Relaxed structures: I4/mcm SrS2(100) on C2/c BiVO4(11-1)

2 cells of SrS2(100) on 3 of BiVO4(11-1), with [011] along [3-12]; the film is strained by +3.6% and +0.5% in the plane and −2.3% along its normal. The learned potential PET-MAD placed the film on the substrate, for up to three pairs of terminations. DFT then relaxed up to 6 Å on each side of the interface, with the rest of the substrate held and the rest of the film rigid, and the same atoms of each slab alone.

The interface (24 Bi, 96 O, 48 S, 24 Sr and 24 V atoms), relaxed in r2SCAN+rVV10:
216
Lattice="7.6757 6.3216 0 -7.6774 6.3216 0 0 0 50.4" pbc="T T F"
O -4.268 4.453 7.422
O 0.85 4.453 7.422
O -1.71 10.774 7.422
Bi -2.593 6.333 7.643
Bi 2.524 6.333 7.643
Bi 7.642 6.333 7.643
O -0.629 2.168 7.825
O -3.189 8.49 7.825
O 1.929 8.49 7.825
O -5.845 7.436 8.28
O -0.727 7.436 8.28
O 4.391 7.436 8.28
V -0.108 3.641 8.491
V -2.668 9.962 8.491
V 2.45 9.962 8.491
O -1.535 4.681 8.778
O 3.582 4.681 8.778
O 1.023 11.002 8.778
O -3.68 6.241 9.493
O 1.437 6.241 9.493
O 6.555 6.241 9.493
V -5.091 7.29 9.78
V 0.026 7.29 9.78
V 5.144 7.29 9.78
O 0.704 3.413 10.035
O -1.855 9.735 10.035
O 3.262 9.734 10.035
O -1.863 2.368 10.549
O -4.423 8.69 10.549
O 0.695 8.689 10.549
O -6.276 6.695 10.811
O -1.158 6.695 10.811
O 3.959 6.695 10.811
Bi -2.598 4.568 10.882
Bi 2.519 4.568 10.882
Bi -0.04 10.89 10.882
Bi -0.018 2.014 12.114
Bi -2.578 8.335 12.114
Bi 2.539 8.335 12.114
O -3.87 6.221 12.252
O 1.248 6.221 12.252
O 6.366 6.221 12.252
O -0.72 4.277 12.465
O 4.397 4.277 12.465
O 1.838 10.598 12.465
O -3.279 3.327 12.885
O 1.839 3.327 12.885
O -0.721 9.649 12.885
V -5.115 5.631 13.264
V 0.003 5.631 13.264
V 5.121 5.631 13.264
O -6.386 6.762 13.543
O -1.268 6.762 13.543
O 3.85 6.762 13.543
O -1.285 1.874 14.145
O -3.845 8.196 14.145
O 1.273 8.196 14.145
V -2.556 3.005 14.424
V 2.562 3.005 14.424
V 0.002 9.327 14.424
O -4.392 5.309 14.802
O 0.726 5.309 14.802
O 5.844 5.309 14.802
O -1.833 4.359 15.222
O 3.285 4.359 15.222
O 0.725 10.681 15.222
O 1.291 2.45 15.448
O -1.269 8.772 15.448
O 3.849 8.772 15.448
Bi 0.003 0.347 15.599
Bi -2.557 6.668 15.599
Bi 2.561 6.668 15.599
Bi 0.002 4.034 16.763
Bi -2.558 10.355 16.763
Bi 2.56 10.355 16.763
O -1.286 1.93 16.913
O -3.845 8.252 16.913
O 1.272 8.252 16.913
O -5.84 6.343 17.14
O -0.722 6.343 17.14
O 4.396 6.343 17.14
O -3.281 5.393 17.56
O 1.837 5.393 17.56
O -0.723 11.714 17.56
V -5.116 7.697 17.938
V 0.001 7.697 17.938
V 5.119 7.697 17.938
O 1.29 2.506 18.217
O -1.27 8.828 18.217
O 3.848 8.828 18.217
O -1.287 3.94 18.819
O 3.831 3.94 18.819
O 1.271 10.261 18.819
V -2.558 5.071 19.098
V 2.56 5.071 19.098
V 0 11.393 19.098
O -4.393 7.375 19.476
O 0.724 7.375 19.476
O 5.842 7.375 19.476
O -6.976 6.419 19.912
O -1.862 6.426 19.876
O 3.298 6.41 19.937
O -3.843 4.518 20.112
O 1.31 4.509 20.108
O -1.272 10.826 20.111
Bi -2.517 8.79 20.24
Bi -0.005 2.431 20.269
Bi 2.579 8.784 20.29
Bi -5.092 6.185 21.412
Bi 5.085 6.158 21.425
O 3.933 4.056 21.532
Bi -0.032 6.147 21.451
O 1.887 2.098 21.64
O -1.308 4.02 21.61
O 1.314 10.293 21.635
O -0.76 8.362 21.765
O 4.355 8.384 21.855
O -0.705 1.364 22.297
O 1.752 7.434 22.332
V 2.572 3.48 22.442
O -3.271 7.307 22.427
V 0.003 9.693 22.588
V -2.512 3.399 22.65
O 1.279 4.61 22.762
O -3.793 4.538 22.879
O -1.296 10.794 22.86
O -6.489 6.102 23.525
O 3.762 6.006 23.566
O -1.12 6.017 23.676
V -0.118 0.854 23.847
O 3.134 3.025 23.914
V 2.5 7.118 23.859
V -2.551 7.005 23.962
O 0.626 9.343 24.112
O -1.861 3.179 24.211
Bi -5.218 4.396 24.641
O 6.197 6.5 24.598
O 3.203 8.459 24.713
Bi 5.12 4.317 24.761
Bi 0.229 4.457 24.78
O -2.033 8.389 24.879
O 1.421 6.447 25.008
O 0.418 1.959 25.06
O -3.622 6.294 25.064
Sr 5.229 8.077 26.223
S 2.864 3.819 26.603
S -0.635 11.341 26.636
S -0.977 5.355 26.971
S 3.107 10.025 27.112
Sr 1.196 7.603 27.286
Sr -2.807 7.664 27.257
Sr 1.105 1.336 27.385
S 3.089 5.376 27.995
S -0.836 3.592 28.089
S -0.74 9.836 28.079
S -4.665 5.439 28.231
S 6.852 6.922 29.506
S -0.832 6.936 29.579
S 3.017 8.337 29.601
S -4.647 8.437 29.576
Sr -2.729 4.428 30.347
Sr 1.127 4.533 30.341
Sr 4.957 4.55 30.286
Sr 1.093 10.77 30.374
S -0.794 2.052 31.053
S -4.642 6.947 31.085
S 3.024 6.868 31.124
S -0.839 8.408 31.105
S 3.043 3.723 32.59
S -0.828 5.261 32.591
S 3.042 10.045 32.59
S -0.829 11.583 32.591
Sr 1.108 1.335 33.299
Sr -2.731 7.654 33.326
Sr 1.107 7.656 33.299
Sr 4.946 7.654 33.326
S -0.797 3.723 34.037
S -4.672 5.263 34.034
S 3.004 5.263 34.034
S -0.798 10.045 34.037
S -0.796 6.884 35.57
S 6.881 6.884 35.57
S -4.667 8.422 35.571
S 3.01 8.422 35.571
Sr -2.731 4.496 36.28
Sr 1.108 4.494 36.306
Sr 4.946 4.496 36.28
Sr 1.107 10.815 36.306
S -0.833 2.102 37.014
S -4.636 6.884 37.017
S 3.041 6.884 37.017
S -0.834 8.424 37.014
S 3.031 3.687 38.502
S -0.82 5.298 38.507
S 3.03 10.009 38.502
S -0.821 11.62 38.507
Sr 1.107 1.333 39.302
Sr -2.731 7.655 39.317
Sr 1.106 7.654 39.302
Sr 4.945 7.655 39.317
S -0.813 3.786 39.988
S -4.651 5.196 39.986
S 3.025 5.196 39.986
S -0.814 10.108 39.988
S -0.81 6.962 41.643
S 6.867 6.962 41.643
S -4.655 8.348 41.646
S 3.021 8.348 41.646
Sr -2.73 4.492 42.149
Sr 4.947 4.492 42.149
Sr 1.108 4.492 42.15
Sr 1.107 10.814 42.15
S -0.813 2.266 42.997
S -4.651 6.716 42.996
S 3.025 6.716 42.996
S -0.814 8.588 42.997

The strained slab of I4/mcm SrS2(100) alone (48 S and 24 Sr atoms), relaxed in r2SCAN+rVV10:
72
Lattice="7.6757 6.3216 0 -7.6774 6.3216 0 0 0 30.24" pbc="T T F"
S 3.021 3.543 6.944
S -0.817 5.43 6.941
S 3.02 9.865 6.944
S -0.818 11.752 6.941
Sr 1.102 1.325 7.788
Sr -2.736 7.648 7.788
Sr 1.102 7.647 7.789
Sr 4.941 7.648 7.788
S -0.814 3.783 8.283
S -4.657 5.193 8.282
S 3.019 5.193 8.282
S -0.815 10.104 8.283
S -0.818 6.95 9.935
S 6.859 6.95 9.935
S -4.655 8.344 9.934
S 3.022 8.344 9.934
Sr -2.736 4.487 10.604
Sr 1.103 4.487 10.616
Sr 4.94 4.487 10.604
Sr 1.102 10.809 10.615
S -0.822 2.131 11.421
S -4.649 6.844 11.423
S 3.028 6.844 11.423
S -0.823 8.453 11.421
S 3.038 3.717 12.907
S -0.833 5.255 12.908
S 3.038 10.038 12.907
S -0.833 11.577 12.908
Sr 1.103 1.328 13.617
Sr -2.735 7.648 13.644
Sr 1.103 7.65 13.617
Sr 4.941 7.648 13.644
S -0.801 3.717 14.355
S -4.677 5.256 14.352
S 3 5.256 14.352
S -0.802 10.038 14.355
S -0.8 6.877 15.888
S 6.876 6.877 15.888
S -4.671 8.416 15.889
S 3.005 8.416 15.889
Sr -2.735 4.489 16.598
Sr 1.103 4.487 16.624
Sr 4.941 4.489 16.598
Sr 1.103 10.809 16.624
S -0.838 2.096 17.332
S -4.64 6.877 17.335
S 3.036 6.878 17.335
S -0.839 8.417 17.332
S 3.027 3.681 18.82
S -0.825 5.292 18.824
S 3.026 10.002 18.82
S -0.825 11.613 18.824
Sr 1.103 1.326 19.619
Sr -2.736 7.649 19.634
Sr 1.102 7.648 19.619
Sr 4.941 7.648 19.634
S -0.818 3.78 20.306
S -4.656 5.19 20.303
S 3.021 5.19 20.303
S -0.819 10.101 20.306
S -0.814 6.955 21.961
S 6.862 6.955 21.961
S -4.66 8.342 21.963
S 3.017 8.342 21.963
Sr -2.734 4.486 22.466
Sr 1.103 4.486 22.468
Sr 4.942 4.486 22.466
Sr 1.102 10.807 22.468
S -0.818 2.26 23.315
S -4.656 6.71 23.314
S 3.021 6.71 23.314
S -0.819 8.581 23.315
